Relaxed point defects in Na2SrMnV2O8 (P21/c)

Each is one defect in a periodic cell, named by the atoms that it adds and removes. Nearby atoms may have rearranged, and its site needn't be the most stable one. Unless it was free, the lattice is the bulk crystal's, which may come from another functional.

One interstitial Se atom (Mn8Na16O64SeSr8V16, net moment 40 μB), relaxed in r2SCAN+U with the lattice free:
113
Lattice="-0.0265 -5.5755 -9.6147 -0.0177 0.0188 -19.2401 13.9384 -11.117 -9.5746" pbc="T T T"
O 12.432 -15.483 -34.063
Mn 13.861 -13.906 -33.629
V 8.853 -11.194 -31.955
O 12.883 -13.77 -31.693
O 3.452 -8.041 -30.466
O 8.386 -10.699 -30.371
V 12.036 -13.755 -30.194
O 12.236 -12.167 -29.532
O 12.715 -14.922 -29.136
Sr 10.412 -10.603 -28.696
O 8.548 -12.274 -28.035
O 8.039 -9.435 -27.819
Na 5.825 -8.198 -27.366
O 3.505 -8.118 -27.18
Na 12.732 -13.636 -27.123
V 8.856 -8.151 -27.01
O 13.045 -11.169 -26.899
O 10.454 -10.815 -26.139
Na 1.199 -5.527 -25.948
Na 8.259 -10.942 -25.648
V 11.991 -11.158 -25.543
O 5.831 -9.552 -25.271
O 8.696 -8.345 -25.298
O 3.398 -5.641 -25.31
O 5.924 -6.693 -25.068
O 12.069 -12.75 -24.847
Sr 3.562 -8.231 -24.561
O 12.65 -15.559 -24.398
Mn 13.837 -13.826 -24.096
Mn 6.994 -8.342 -23.972
Sr 10.474 -8.538 -23.507
O 1.591 -3.861 -23.295
O 7.914 -10.06 -23.027
Na 6.135 -5.425 -23.011
O 10.413 -11.095 -22.751
O 8.17 -7.148 -22.68
V 1.475 -5.5 -22.732
O 5.299 -8.406 -22.646
O 2.675 -6.91 -22.618
Na 12.569 -11.314 -22.411
V 8.833 -11.278 -22.232
O 13 -13.799 -22.111
Se 3.782 -5.698 -21.749
O 0.607 -5.454 -21.292
O 10.449 -8.572 -20.908
V 5.13 -8.499 -20.915
Na 1.224 -3.04 -20.947
V 12.087 -13.769 -20.662
Na 8.175 -8.433 -20.577
O 8.663 -11.164 -20.509
O 5.817 -10.021 -20.496
O 12.205 -12.173 -20.016
O 6.051 -7.347 -20.026
O 5.338 -4.367 -19.866
O 12.708 -14.927 -19.545
Mn 6.968 -11.114 -19.176
Mn 13.906 -11.123 -19.21
Mn 6.987 -5.569 -19.239
O 1.281 -1.635 -18.966
Sr 10.483 -10.836 -18.77
Sr 3.551 -6.011 -18.783
O 1.64 -4.407 -18.583
O 8 -9.423 -18.187
O 10.432 -13.687 -17.953
V 1.901 -2.83 -17.905
Na 5.696 -8.477 -17.731
O 10.54 -8.498 -17.719
V 8.926 -8.116 -17.523
O 5.755 -6.034 -17.537
Na 12.635 -13.808 -17.386
O 12.863 -11.229 -17.301
O 3.363 -8.09 -17.182
O 1.023 -2.763 -16.422
O 10.386 -10.866 -16.108
Na 1.118 -5.294 -16.11
O 3.495 -5.325 -16.091
Na 8.103 -10.944 -16.008
V 5.174 -5.506 -16.016
V 12.009 -11.204 -15.803
O 8.508 -7.905 -15.849
O 5.625 -9.532 -15.496
O 12.222 -12.746 -15.078
O 5.65 -6.67 -14.84
Mn 7.008 -8.271 -14.38
Sr 3.541 -8.108 -14.403
O 0.563 -0.747 -14.27
Sr 10.409 -8.619 -14.136
O 1.615 -3.869 -13.884
O 8.223 -10.07 -13.849
O 8.302 -7.258 -13.09
V 1.863 -5.385 -13.093
O 10.53 -11.295 -12.916
Na 5.788 -5.435 -12.921
O 5.643 -8.705 -12.792
O 3.502 -5.679 -12.818
Na 12.797 -11.267 -12.68
O 1.045 -5.333 -11.58
O 10.524 -8.628 -11.437
Na 1.403 -2.755 -11.441
V 5.086 -8.515 -11.174
Na 8.259 -8.272 -10.964
O 3.584 -3.025 -10.69
O 5.981 -7.27 -10.395
Sr 3.491 -5.71 -10.111
Mn 0.008 -5.514 -9.654
O 1.287 -1.675 -9.186
O 1.716 -4.48 -8.814
O 8.102 -6.715 -8.25
O 5.247 -5.389 -8.24
V 1.82 -2.916 -8.098
O 0.786 -2.947 -6.748
V 5.015 -5.431 -6.531
O 1.259 -1.072 -4.467
